Relaxed structures: Cmcm Pd3S(110) on Fd-3m MgCu2(100)

5 cells of Pd3S(110) on 6 of MgCu2(100), with [1-11] along [01-3]; the film is strained by +4.5% and −3.6% in the plane and +0.2% along its normal. The learned potential PET-MAD placed the film on the substrate, for up to three pairs of terminations. DFT then relaxed up to 6 Å on each side of the interface, with the rest of the substrate held and the rest of the film rigid, and the same atoms of each slab alone.

The interface (84 Cu, 42 Mg, 90 Pd and 30 S atoms), relaxed in r2SCAN+rVV10:
246
Lattice="4.9071 9.8142 0 -9.8142 9.8142 0 0 0 38.4" pbc="T T F"
Cu -0.004 1.272 7.159
Cu -0.001 3.638 7.159
Cu -4.911 6.18 7.159
Cu -0.004 6.18 7.159
Cu -4.909 8.545 7.159
Cu -0.001 8.545 7.159
Cu -4.911 11.087 7.159
Cu -0.004 11.087 7.159
Cu -4.909 13.452 7.159
Cu -0.001 13.452 7.159
Cu -4.911 15.994 7.159
Cu -4.908 18.36 7.159
Mg -2.46 7.363 7.827
Mg 2.448 7.363 7.827
Mg -7.367 12.27 7.827
Mg -2.46 12.27 7.827
Mg 2.448 12.27 7.827
Mg -2.46 17.177 7.827
Cu -3.68 4.907 8.768
Cu -1.235 4.907 8.762
Cu 1.227 4.907 8.768
Cu -8.588 9.815 8.768
Cu -6.142 9.814 8.762
Cu -3.68 9.815 8.768
Cu -1.235 9.814 8.762
Cu 1.227 9.815 8.768
Cu 3.673 9.814 8.762
Cu -6.142 14.721 8.762
Cu -3.68 14.722 8.768
Cu -1.235 14.721 8.762
Mg -0.003 2.451 9.63
Mg -4.91 7.359 9.63
Mg -0.003 7.359 9.63
Mg -4.91 12.266 9.63
Mg -0.003 12.266 9.63
Mg -4.911 17.173 9.63
Cu -2.454 3.679 10.465
Cu -2.455 6.136 10.464
Cu 2.452 6.136 10.464
Cu -7.361 8.586 10.465
Cu -2.454 8.586 10.465
Cu 2.453 8.586 10.465
Cu -7.363 11.044 10.464
Cu -2.455 11.044 10.464
Cu 2.452 11.044 10.464
Cu -7.361 13.493 10.465
Cu -2.454 13.493 10.465
Cu -2.455 15.951 10.464
Mg -0.001 4.905 11.343
Mg -4.908 9.812 11.343
Mg -0.001 9.812 11.343
Mg 4.906 9.812 11.343
Mg -4.908 14.719 11.343
Mg -0.001 14.719 11.343
Cu -1.227 2.454 12.182
Cu 1.227 2.454 12.182
Cu -6.134 7.361 12.182
Cu -3.68 7.361 12.182
Cu -1.227 7.361 12.182
Cu 1.227 7.361 12.182
Cu 3.68 7.361 12.182
Cu -6.134 12.268 12.182
Cu -3.68 12.268 12.182
Cu -1.227 12.268 12.182
Cu 1.227 12.268 12.182
Cu -3.68 17.175 12.182
Mg -2.448 4.891 13.049
Mg -2.451 9.826 13.031
Mg -7.369 9.823 13.059
Mg 2.456 9.815 13.064
Mg -7.349 14.735 13.054
Mg -2.457 14.707 13.057
Cu -0.013 1.227 13.877
Cu 0.033 3.673 13.895
Cu -4.899 6.111 13.929
Cu 0.017 6.123 13.924
Cu -4.923 8.587 13.91
Cu 0.035 8.579 13.914
Cu 0.01 11.033 13.914
Cu -4.894 11.051 13.881
Cu -4.91 13.501 13.913
Cu 0.001 13.467 13.9
Cu -4.912 15.955 13.945
Cu -4.914 18.408 13.916
Mg -2.427 7.374 14.7
Mg -2.482 17.174 14.718
Mg 2.498 7.37 14.787
Mg 2.448 12.25 14.781
Mg -7.347 12.298 14.773
Mg -2.458 12.254 14.799
Cu -3.663 4.788 15.624
Cu -1.197 4.822 15.608
Cu 1.274 4.896 15.635
Cu -3.668 9.807 15.583
Cu -1.213 9.79 15.603
Cu -8.604 9.882 15.606
Cu -6.144 9.933 15.602
Cu 3.662 9.856 15.631
Cu -1.213 14.626 15.638
Cu 1.232 9.836 15.682
Cu -6.107 14.7 15.678
Cu -3.669 14.707 15.658
Mg -0.007 2.425 16.42
Mg -4.864 7.341 16.432
Mg 0.028 7.311 16.485
Mg 0.05 12.219 16.538
Mg -4.944 12.387 16.529
Mg -4.882 17.291 16.673
Cu -2.446 6.175 17.075
Cu -7.338 8.598 17.154
Cu -2.41 16.027 17.173
Cu 2.557 6.178 17.284
Cu -2.388 8.549 17.31
Cu -2.512 11.018 17.265
Cu -2.346 3.652 17.437
Cu 2.516 8.634 17.359
Cu -2.466 13.428 17.39
Cu -7.387 13.506 17.437
Cu 2.476 11.037 17.491
Cu -7.516 11.09 17.453
Pd -0.082 0.124 18.035
Mg -4.828 9.917 18.029
Mg -4.657 4.929 18.36
Mg 0.088 9.674 18.52
Mg -4.952 14.752 18.675
Pd 0.349 2.87 18.863
Pd 1.058 7.342 18.916
Pd -5.851 7.425 18.871
Mg -0.85 5.495 19.006
Pd -5.853 12.221 19.047
S -1.458 11.876 19.079
Pd -3.104 7.062 19.224
Pd 0.873 12.204 19.194
Pd -6.037 17.203 19.211
Pd -2.23 14.908 19.34
Mg -7.591 9.435 19.557
Pd -2.355 9.783 19.628
S -2.018 3.319 19.807
S 1.502 4.978 19.82
Pd 2.518 9.744 19.92
S -3.975 17.025 20.18
S -5.036 9.169 20.308
Pd -3.87 13.261 20.647
Pd -0.9 7.64 20.704
Pd -7.929 11.637 20.769
Pd -4.888 5.8 20.85
Pd -1.173 13.007 21.092
Pd -6.555 14.052 21.146
Pd -2.164 5.117 21.332
Pd 0.054 10.205 21.265
Pd -0.853 2.095 21.36
Pd 1.746 6.983 21.453
Pd -5.301 11.062 21.546
Pd -4.291 18.928 21.51
Pd -3.538 8.149 21.661
Pd -2.721 15.837 21.741
Pd 0.503 4.504 21.912
Pd -6.423 8.471 22.036
Pd 1.419 12.521 21.96
Pd -5.435 16.425 21.98
Pd -2.613 10.836 22.082
S 1.776 9.096 22.276
S -9.098 11.01 22.744
S -5.161 13.051 22.671
S -1.03 14.643 22.732
S -1.982 6.925 22.753
Pd -0.073 8.114 23.324
Pd 3.585 9.984 23.349
Pd -4.018 5.932 23.424
Pd -7.149 12.102 23.382
Pd -3.035 13.644 23.35
Pd -1.531 3.638 23.68
Pd 2.431 5.502 23.675
Pd -0.532 11.472 23.689
Pd -3.551 17.45 23.745
Pd -4.512 9.558 23.753
S 0.413 4.606 24.372
S -6.479 8.526 24.421
S -2.536 10.51 24.404
S 1.41 12.453 24.372
S -5.497 16.381 24.381
Pd -2.152 7.008 25.047
Pd 1.774 8.971 25.047
Pd -9.022 10.934 25.047
Pd -5.096 12.897 25.047
Pd -1.171 14.86 25.047
Pd -3.418 4.538 25.704
Pd 0.508 6.5 25.704
Pd -4.888 7.48 25.708
Pd -0.962 9.443 25.708
Pd -6.362 10.426 25.704
Pd 2.964 11.406 25.708
Pd -2.437 12.389 25.704
Pd -7.832 13.369 25.708
Pd -3.907 15.332 25.708
Pd -5.381 18.278 25.704
Pd -0.771 4.021 26.373
Pd -7.641 7.947 26.373
Pd -3.716 9.91 26.373
Pd 0.21 11.873 26.373
Pd -6.66 15.799 26.373
S -0.388 0.53 27.027
S -3.332 6.419 27.027
S 0.594 8.382 27.027
S -6.277 12.307 27.027
S -2.351 14.27 27.027
Pd -5.326 5.429 27.7
Pd -1.4 7.392 27.7
Pd 2.526 9.355 27.7
Pd -8.27 11.317 27.7
Pd -4.344 13.28 27.7
Pd -2.751 3.032 27.988
Pd 1.175 4.994 27.988
Pd -5.695 8.92 27.988
Pd -1.769 10.883 27.988
Pd -4.713 16.771 27.988
S -0.814 3.999 28.756
S -7.684 7.925 28.756
S -3.759 9.888 28.756
S 0.167 11.851 28.756
S -6.703 15.776 28.756
Pd -0.431 0.512 29.42
Pd -3.376 6.4 29.42
Pd 0.55 8.363 29.42
Pd -6.32 12.289 29.42
Pd -2.394 14.252 29.42
Pd 0.722 2.91 30.022
Pd -0.766 5.885 30.019
Pd -6.147 6.836 30.022
Pd 3.16 7.848 30.019
Pd -2.222 8.799 30.022
Pd -7.636 9.811 30.019
Pd 1.704 10.762 30.022
Pd -3.71 11.774 30.019
Pd 0.215 13.737 30.019
Pd -5.166 14.688 30.022
Pd -2.044 3.388 30.596
Pd 1.882 5.351 30.596
Pd -4.988 9.276 30.596
Pd -1.063 11.239 30.596
Pd -4.007 17.128 30.596
S -4.511 5.832 31.299
S -0.586 7.795 31.299
S 3.34 9.758 31.299
S -7.456 11.721 31.299
S -3.53 13.683 31.299

The strained slab of Cmcm Pd3S(110) alone (90 Pd and 30 S atoms), relaxed in r2SCAN+rVV10:
120
Lattice="4.9071 9.8142 0 -9.8142 9.8142 0 0 0 25.6" pbc="T T F"
Pd -2.692 6.092 6.813
Pd 1.244 8.043 6.797
Pd -9.557 9.998 6.804
Pd -5.612 11.937 6.798
Pd -1.69 13.908 6.788
S -1.58 3.711 7.099
S 2.332 5.685 7.098
S -4.543 9.611 7.084
Pd -2.873 11.263 7.143
S -0.597 11.594 7.085
Pd -5.843 17.183 7.143
S -3.562 17.446 7.108
Pd 0.051 5.402 7.169
Pd -6.82 9.312 7.174
Pd 1.045 13.28 7.165
Pd -4.917 5.738 8.284
Pd -0.971 7.698 8.288
Pd 2.953 9.644 8.291
Pd -7.84 11.616 8.284
Pd -3.893 13.533 8.293
Pd -0.695 2.219 8.688
Pd -3.637 8.124 8.676
Pd 0.285 10.093 8.682
Pd -6.566 14.011 8.682
Pd -2.681 15.948 8.696
Pd -2.086 4.964 9.074
Pd 1.81 6.922 9.077
Pd -5.05 10.833 9.085
Pd -1.109 12.813 9.079
Pd -4.048 18.703 9.076
Pd 0.629 4.406 9.581
Pd -6.246 8.319 9.586
Pd -2.334 10.324 9.583
Pd 1.593 12.292 9.584
Pd -5.299 16.24 9.581
S -2.178 6.97 10.158
S 1.743 8.933 10.157
S -9.046 10.892 10.162
S -5.12 12.848 10.157
S -1.198 14.816 10.162
Pd -4.16 6.097 10.91
Pd -0.236 8.06 10.917
Pd 3.694 10.014 10.915
Pd -7.106 11.989 10.914
Pd -3.179 13.942 10.918
Pd -1.419 3.478 11.228
Pd 2.505 5.434 11.228
Pd -4.361 9.352 11.23
Pd -0.435 11.322 11.23
Pd -3.386 17.216 11.231
S 0.438 4.596 11.911
S -6.434 8.522 11.912
S -2.507 10.485 11.91
S 1.42 12.448 11.911
S -5.452 16.372 11.911
Pd -2.153 6.99 12.564
Pd 1.773 8.953 12.564
Pd -9.023 10.915 12.564
Pd -5.097 12.878 12.564
Pd -1.171 14.841 12.564
Pd -3.419 4.519 13.221
Pd 0.507 6.482 13.221
Pd -4.889 7.462 13.225
Pd -0.963 9.425 13.225
Pd -6.363 10.408 13.221
Pd 2.963 11.387 13.225
Pd -2.437 12.37 13.221
Pd -7.833 13.35 13.225
Pd -3.907 15.313 13.225
Pd -5.381 18.259 13.221
Pd -0.772 4.003 13.89
Pd -7.642 7.928 13.89
Pd -3.716 9.891 13.89
Pd 0.209 11.854 13.89
Pd -6.661 15.78 13.89
S -0.389 0.512 14.544
S -3.333 6.4 14.544
S 0.593 8.363 14.544
S -6.277 12.289 14.544
S -2.352 14.252 14.544
Pd -5.326 5.41 15.217
Pd -1.401 7.373 15.217
Pd 2.525 9.336 15.217
Pd -8.271 11.299 15.217
Pd -4.345 13.262 15.217
Pd -2.751 3.013 15.506
Pd 1.174 4.976 15.506
Pd -5.696 8.902 15.506
Pd -1.77 10.864 15.506
Pd -4.714 16.753 15.506
S -0.815 3.981 16.273
S -7.685 7.907 16.273
S -3.759 9.869 16.273
S 0.166 11.832 16.273
S -6.704 15.758 16.273
Pd -0.432 0.493 16.937
Pd -3.377 6.382 16.937
Pd 0.549 8.344 16.937
Pd -6.321 12.27 16.937
Pd -2.395 14.233 16.937
Pd 0.722 2.892 17.539
Pd -0.767 5.867 17.536
Pd -6.148 6.818 17.539
Pd 3.159 7.829 17.536
Pd -2.223 8.78 17.539
Pd -7.637 9.792 17.536
Pd 1.703 10.743 17.539
Pd -3.711 11.755 17.536
Pd 0.215 13.718 17.536
Pd -5.167 14.669 17.539
Pd -2.045 3.369 18.113
Pd 1.881 5.332 18.113
Pd -4.989 9.258 18.113
Pd -1.063 11.221 18.113
Pd -4.008 17.109 18.113
S -4.512 5.813 18.816
S -0.586 7.776 18.816
S 3.339 9.739 18.816
S -7.456 11.702 18.816
S -3.531 13.665 18.816

The interface (84 Cu, 42 Mg, 90 Pd and 30 S atoms), relaxed in r2SCAN+rVV10:
246
Lattice="4.9071 9.8142 0 -9.8142 9.8142 0 0 0 38.4" pbc="T T F"
Mg -2.454 4.9 7.155
Mg -7.361 9.807 7.155
Mg -2.454 9.807 7.155
Mg 2.453 9.807 7.155
Mg -7.361 14.714 7.155
Mg -2.454 14.714 7.155
Cu 0.003 1.243 7.919
Cu 0.002 3.662 7.918
Cu -4.904 6.15 7.919
Cu 0.003 6.15 7.919
Cu -4.905 8.569 7.918
Cu 0.002 8.569 7.918
Cu -4.905 11.057 7.919
Cu 0.003 11.057 7.919
Cu -4.905 13.476 7.918
Cu 0.002 13.476 7.918
Cu -4.904 15.964 7.919
Cu -4.905 18.383 7.918
Mg -2.457 7.356 8.793
Mg 2.45 7.356 8.793
Mg -7.364 12.263 8.793
Mg -2.457 12.263 8.793
Mg 2.45 12.263 8.793
Mg -2.457 17.17 8.793
Cu -3.684 4.904 9.63
Cu -1.228 4.904 9.622
Cu 1.223 4.904 9.63
Cu -8.591 9.811 9.63
Cu -6.135 9.811 9.622
Cu -3.684 9.811 9.63
Cu -1.228 9.811 9.622
Cu 1.223 9.811 9.63
Cu 3.679 9.811 9.622
Cu -6.135 14.718 9.622
Cu -3.684 14.718 9.63
Cu -1.228 14.718 9.622
Mg -0.003 2.451 10.501
Mg -4.91 7.359 10.501
Mg -0.003 7.359 10.501
Mg -4.91 12.266 10.501
Mg -0.003 12.266 10.501
Mg -4.91 17.173 10.501
Cu -2.453 3.681 11.35
Cu -2.453 6.128 11.352
Cu 2.455 6.128 11.352
Cu -7.361 8.588 11.35
Cu -2.453 8.588 11.35
Cu 2.454 8.588 11.35
Cu -7.36 11.035 11.352
Cu -2.453 11.035 11.352
Cu 2.455 11.035 11.352
Cu -7.361 13.495 11.35
Cu -2.453 13.495 11.35
Cu -2.453 15.942 11.352
Mg -0.002 4.906 12.216
Mg -4.909 9.813 12.216
Mg -0.002 9.813 12.216
Mg 4.905 9.813 12.216
Mg -4.909 14.72 12.216
Mg -0.002 14.72 12.216
Cu -1.227 2.454 13.058
Cu 1.227 2.454 13.058
Cu -6.134 7.361 13.058
Cu -3.68 7.361 13.058
Cu -1.227 7.361 13.058
Cu 1.227 7.361 13.058
Cu 3.68 7.361 13.058
Cu -6.134 12.268 13.058
Cu -3.68 12.268 13.058
Cu -1.227 12.268 13.058
Cu 1.227 12.268 13.058
Cu -3.68 17.175 13.058
Mg -2.442 4.902 13.924
Mg -7.362 9.833 13.947
Mg -2.451 9.818 13.938
Mg 2.453 9.834 13.95
Mg -2.458 14.721 13.924
Mg 2.453 4.909 13.972
Cu -0.011 1.234 14.784
Cu -0.028 3.674 14.751
Cu -4.889 6.142 14.754
Cu 0.002 6.137 14.803
Cu -4.888 8.598 14.784
Cu -0.011 8.588 14.808
Cu -0.002 11.032 14.796
Cu -4.886 11.053 14.775
Cu -4.934 13.497 14.796
Cu 0.029 13.481 14.758
Cu -4.934 15.952 14.816
Cu -4.921 18.41 14.806
Mg -7.383 7.382 15.628
Mg 2.426 7.402 15.636
Mg -2.383 2.454 15.706
Mg -2.45 7.373 15.657
Mg -7.398 12.279 15.711
Mg -2.415 12.26 15.662
Cu -3.62 4.916 16.405
Cu -3.626 14.693 16.441
Cu -1.225 14.703 16.39
Cu 1.19 4.757 16.472
Cu -1.247 4.924 16.481
Cu -3.637 9.838 16.503
Cu -1.251 9.801 16.536
Cu -8.596 9.889 16.498
Cu -6.129 9.864 16.462
Cu 1.252 9.851 16.514
Cu 3.68 9.851 16.55
Cu -6.138 14.694 16.611
Mg -4.904 7.406 17.39
Mg 0.038 12.21 17.415
Mg -4.843 12.286 17.395
Mg -4.951 17.119 17.522
Mg -0.169 7.421 17.592
Mg 0.038 2.489 17.829
Cu 2.146 6.263 17.938
Cu -7.37 8.645 18.106
Cu -2.343 15.967 18.11
Cu -2.411 3.723 18.234
Cu -7.311 11.119 18.231
Cu -2.564 6.154 18.296
Cu 2.431 8.596 18.253
Cu -2.448 11.059 18.323
Cu -2.272 13.493 18.278
Cu -2.541 8.583 18.408
Cu 2.473 11.06 18.353
Cu -7.425 13.642 18.498
Pd -4.882 4.882 18.596
Pd -0.225 4.999 18.837
Pd 0.007 9.749 18.807
Pd -4.84 9.902 18.797
Pd -4.5 14.582 18.807
Pd -9.764 9.853 18.878
Pd -5.67 12.345 19.813
Pd -6.273 16.125 19.933
Pd -3.702 17.158 19.909
Pd -4.434 7.242 19.983
Pd -0.682 12.254 20.011
S 1.577 12.538 19.978
Pd 1.008 7.38 20.075
S -6.343 8.498 20.089
S 1.472 5.098 20.41
Pd -1.609 7.212 20.421
Pd -8.316 11.932 20.379
S -2.494 10.667 20.545
Pd -1.753 15.133 20.507
Pd 2.264 9.738 20.597
Pd -1.131 2.309 20.662
S 4.181 8.451 20.665
Pd -3.236 12.836 20.66
Pd -3.19 4.896 20.821
Pd -0.509 9.751 21.511
Pd -6.069 10.299 21.474
Pd -0.364 4.786 21.746
Pd -6.804 13.84 21.721
Pd -4.394 15.194 21.652
Pd -3.316 8.93 21.84
Pd -8.891 9.573 21.796
Pd -6.97 7.617 22.137
Pd 1.41 11.887 22.235
S -2.935 6.672 22.396
Pd 3.01 7.248 22.353
Pd -0.769 13.385 22.527
S -0.315 1.437 22.739
S 1.008 8.555 22.748
S -5.707 12.161 22.8
S -2.334 15.025 22.789
Pd -4.949 6.07 23.241
Pd -0.888 7.331 23.212
Pd 2.869 9.838 23.343
Pd -7.959 11.78 23.298
Pd -3.755 13.208 23.317
Pd -2.513 4.413 23.461
Pd 1.535 5.264 23.69
Pd -1.421 11.082 23.72
Pd -4.425 17.204 23.674
Pd -5.275 9.06 23.751
S -0.432 4.274 24.404
S -3.368 10.113 24.41
S 0.576 12.12 24.394
S -7.323 8.201 24.459
S -6.319 16.029 24.455
Pd -0.022 0.786 25.057
Pd -2.966 6.675 25.057
Pd 0.959 8.637 25.057
Pd -5.91 12.563 25.057
Pd -1.985 14.526 25.057
Pd 1.168 3.221 25.717
Pd -0.306 6.167 25.714
Pd -5.702 7.147 25.717
Pd 3.619 8.13 25.714
Pd -1.776 9.11 25.717
Pd -7.176 10.092 25.714
Pd 2.15 11.072 25.717
Pd -3.251 12.055 25.714
Pd 0.675 14.018 25.714
Pd -4.721 14.998 25.717
Pd -1.585 3.688 26.382
Pd 2.341 5.65 26.382
Pd -4.529 9.576 26.382
Pd -0.604 11.539 26.382
Pd -3.548 17.428 26.382
S -4.146 6.085 27.037
S -0.221 8.048 27.037
S 3.705 10.011 27.037
S -7.09 11.974 27.037
S -3.165 13.937 27.037
Pd -2.214 7.058 27.71
Pd 1.712 9.021 27.71
Pd -9.084 10.984 27.71
Pd -5.158 12.947 27.71
Pd -1.232 14.909 27.71
Pd 0.361 4.661 27.998
Pd -6.509 8.586 27.998
Pd -2.583 10.549 27.998
Pd 1.343 12.512 27.998
Pd -5.527 16.438 27.998
S -1.628 3.666 28.765
S 2.297 5.628 28.765
S -4.573 9.554 28.765
S -0.647 11.517 28.765
S -3.591 17.406 28.765
Pd -4.19 6.067 29.429
Pd -0.264 8.029 29.429
Pd 3.662 9.992 29.429
Pd -7.134 11.955 29.429
Pd -3.208 13.918 29.429
Pd -0.092 2.577 30.032
Pd -1.58 5.551 30.028
Pd 2.346 7.514 30.028
Pd -3.036 8.465 30.032
Pd -8.45 9.477 30.028
Pd 0.89 10.428 30.032
Pd -4.524 11.44 30.028
Pd -0.599 13.403 30.028
Pd -5.98 14.354 30.032
Pd -2.054 16.317 30.032
Pd -2.858 3.054 30.606
Pd 1.068 5.017 30.606
Pd -5.802 8.943 30.606
Pd -1.877 10.906 30.606
Pd -4.821 16.794 30.606
S -5.325 5.498 31.308
S -1.4 7.461 31.308
S 2.526 9.424 31.308
S -8.27 11.387 31.308
S -4.344 13.35 31.308

The interface (84 Cu, 42 Mg, 90 Pd and 30 S atoms), relaxed in r2SCAN+rVV10:
246
Lattice="4.9071 9.8142 0 -9.8142 9.8142 0 0 0 38.4" pbc="T T F"
Mg -2.454 4.9 7.105
Mg -7.361 9.807 7.105
Mg -2.454 9.807 7.105
Mg 2.453 9.807 7.105
Mg -7.361 14.714 7.105
Mg -2.454 14.714 7.105
Cu 0.003 1.243 7.868
Cu 0.002 3.662 7.867
Cu -4.904 6.15 7.868
Cu 0.003 6.15 7.868
Cu -4.905 8.569 7.867
Cu 0.002 8.569 7.867
Cu -4.905 11.057 7.868
Cu 0.003 11.057 7.868
Cu -4.905 13.476 7.867
Cu 0.002 13.476 7.867
Cu -4.904 15.964 7.868
Cu -4.905 18.383 7.867
Mg -2.457 7.356 8.743
Mg 2.45 7.356 8.743
Mg -7.364 12.263 8.743
Mg -2.457 12.263 8.743
Mg 2.45 12.263 8.743
Mg -2.457 17.17 8.743
Cu -3.684 4.904 9.579
Cu -1.228 4.904 9.571
Cu 1.223 4.904 9.579
Cu -8.591 9.811 9.579
Cu -6.135 9.811 9.571
Cu -3.684 9.811 9.579
Cu -1.228 9.811 9.571
Cu 1.223 9.811 9.579
Cu 3.679 9.811 9.571
Cu -6.135 14.718 9.571
Cu -3.684 14.718 9.579
Cu -1.228 14.718 9.571
Mg -0.003 2.451 10.45
Mg -4.91 7.359 10.45
Mg -0.003 7.359 10.45
Mg -4.91 12.266 10.45
Mg -0.003 12.266 10.45
Mg -4.91 17.173 10.45
Cu -2.453 3.681 11.3
Cu -2.453 6.128 11.301
Cu 2.455 6.128 11.301
Cu -7.361 8.588 11.3
Cu -2.453 8.588 11.3
Cu 2.454 8.588 11.3
Cu -7.36 11.035 11.301
Cu -2.453 11.035 11.301
Cu 2.455 11.035 11.301
Cu -7.361 13.495 11.3
Cu -2.453 13.495 11.3
Cu -2.453 15.942 11.301
Mg -0.002 4.906 12.165
Mg -4.909 9.813 12.165
Mg -0.002 9.813 12.165
Mg 4.905 9.813 12.165
Mg -4.909 14.72 12.165
Mg -0.002 14.72 12.165
Cu -1.227 2.454 13.008
Cu 1.227 2.454 13.008
Cu -6.134 7.361 13.008
Cu -3.68 7.361 13.008
Cu -1.227 7.361 13.008
Cu 1.227 7.361 13.008
Cu 3.68 7.361 13.008
Cu -6.134 12.268 13.008
Cu -3.68 12.268 13.008
Cu -1.227 12.268 13.008
Cu 1.227 12.268 13.008
Cu -3.68 17.175 13.008
Mg -2.452 4.911 13.87
Mg -7.358 9.824 13.915
Mg -2.467 9.827 13.892
Mg 2.455 9.791 13.886
Mg -7.359 14.709 13.912
Mg -2.458 14.717 13.896
Cu 0.006 1.22 14.74
Cu 0.01 3.683 14.74
Cu -4.934 6.142 14.728
Cu 0.028 6.14 14.733
Cu -0.008 8.583 14.721
Cu -4.908 11.04 14.748
Cu 0.017 11.043 14.735
Cu -0.018 13.492 14.736
Cu -4.92 15.929 14.743
Cu -4.877 18.386 14.746
Cu -4.924 8.589 14.754
Cu -4.91 13.475 14.754
Mg -7.373 7.377 15.621
Mg -2.432 7.376 15.605
Mg 2.424 12.25 15.578
Mg -2.409 12.28 15.638
Mg 2.434 7.326 15.657
Mg -7.356 12.274 15.662
Cu -3.646 4.939 16.352
Cu -1.25 4.947 16.389
Cu 1.222 9.735 16.441
Cu 3.635 9.74 16.384
Cu -1.244 9.851 16.395
Cu -3.633 14.695 16.423
Cu 1.239 4.914 16.489
Cu -6.156 9.846 16.488
Cu -3.677 9.826 16.467
Cu -8.573 9.863 16.5
Cu -6.144 14.663 16.492
Cu -1.229 14.731 16.473
Mg -0.073 2.484 17.331
Mg -4.982 7.355 17.405
Mg -4.778 12.236 17.381
Mg -4.929 17.157 17.392
Mg 0.001 12.173 17.506
Mg 0.049 7.333 17.635
Cu -2.42 3.641 18.073
Cu -2.294 8.615 18.111
Cu 2.483 11.028 18.066
Cu -2.503 16.079 18.141
Cu -2.519 6.149 18.158
Cu 2.596 6.118 18.253
Cu 2.433 8.51 18.322
Cu -7.372 8.692 18.342
Cu -2.497 11.049 18.261
Cu -7.262 11.129 18.314
Cu -2.407 13.519 18.362
Cu -7.671 13.605 18.454
Pd 0.191 14.491 18.643
Pd -0.174 4.979 18.703
Pd 4.747 9.725 18.687
Pd -0.082 9.785 18.742
Pd -4.742 14.748 18.73
Pd -4.978 9.777 18.803
S -5.901 12.732 19.549
S -3.728 7.808 19.571
S 0.587 2.004 19.683
Pd -4.1 17.294 19.859
S -1.645 15.214 20.037
Pd -1.12 12.086 20.114
Pd 1.549 12.174 20.097
Pd 1.328 6.855 20.246
Pd -1.292 7.271 20.197
S 1.866 9.878 20.155
Pd -2.343 4.817 20.367
Pd -2.663 9.682 20.633
Pd -3.843 12.393 20.563
Pd -6.312 7.663 20.674
Pd -8.073 10.073 20.689
Pd -6.504 14.704 20.779
Pd 0.71 3.882 21.011
Pd 3.429 8.426 20.977
Pd -0.961 1.355 21.391
Pd -0.017 14.32 21.363
Pd -3.526 15.202 21.362
Pd 0.085 9.337 21.496
Pd -3.813 6.995 21.646
Pd -6.445 12.023 21.692
S -2.411 11.414 22.116
S 0.359 5.825 22.174
S -6.398 9.455 22.177
S -5.173 16.709 22.195
S -3.225 3.287 22.257
Pd -4.319 10.23 22.762
Pd -0.31 11.97 22.811
Pd -3.347 18.004 22.784
Pd -1.35 4.4 22.869
Pd 2.485 6.399 22.864
Pd -1.808 8.044 23.118
Pd 2.216 9.737 23.148
Pd -8.767 11.901 23.127
Pd -5.958 6.152 23.152
Pd -4.73 13.594 23.152
S -0.817 0.966 23.868
S -3.776 6.855 23.916
S 0.174 8.86 23.87
S -6.749 12.723 23.919
S -2.812 14.662 23.891
Pd 0.541 5.338 24.528
Pd -6.329 9.263 24.528
Pd -2.403 11.226 24.528
Pd 1.523 13.189 24.528
Pd -5.348 17.114 24.528
Pd -0.725 2.867 25.185
Pd -2.195 5.809 25.189
Pd 1.731 7.772 25.189
Pd -3.669 8.755 25.185
Pd -9.065 9.735 25.189
Pd 0.257 10.718 25.185
Pd -5.139 11.698 25.189
Pd -1.213 13.661 25.189
Pd -6.613 14.644 25.185
Pd -2.688 16.607 25.185
Pd -4.931 6.28 25.843
Pd -1.005 8.243 25.843
Pd 2.921 10.206 25.843
Pd -7.875 12.169 25.843
Pd -3.949 14.132 25.843
S -0.651 4.742 26.505
S 3.275 6.705 26.505
S -7.521 8.668 26.505
S -3.595 10.631 26.505
S 0.331 12.594 26.505
Pd -2.65 3.756 27.173
Pd 1.276 5.719 27.173
Pd -5.594 9.645 27.173
Pd -1.668 11.608 27.173
Pd -4.613 17.496 27.173
Pd -0.037 1.367 27.481
Pd -2.981 7.256 27.481
Pd 0.945 9.219 27.481
Pd -5.925 13.145 27.481
Pd -1.999 15.107 27.481
S -4.968 6.266 28.22
S -1.042 8.229 28.22
S 2.883 10.192 28.22
S -7.912 12.155 28.22
S -3.987 14.118 28.22
Pd -0.697 4.724 28.819
Pd 3.229 6.687 28.819
Pd -7.567 8.65 28.819
Pd -3.641 10.613 28.819
Pd 0.284 12.576 28.819
Pd -1.917 2.24 29.501
Pd 2.009 4.203 29.501
Pd -3.415 5.241 29.507
Pd 0.51 7.203 29.507
Pd -4.861 8.129 29.501
Pd 4.436 9.166 29.507
Pd -0.935 10.092 29.501
Pd -6.36 11.129 29.507
Pd -2.434 13.092 29.507
Pd -3.879 15.98 29.501
Pd 0.735 1.762 30.111
Pd -2.209 7.651 30.111
Pd 1.717 9.614 30.111
Pd -5.153 13.539 30.111
Pd -1.227 15.502 30.111
S -1.85 4.146 30.885
S 2.075 6.109 30.885
S -4.795 10.035 30.885
S -0.869 11.997 30.885
S -3.813 17.886 30.885
Pd 0.098 5.122 31.366
Pd -6.772 9.048 31.366
Pd -2.846 11.011 31.366
Pd 1.079 12.974 31.366
Pd -5.79 16.899 31.366
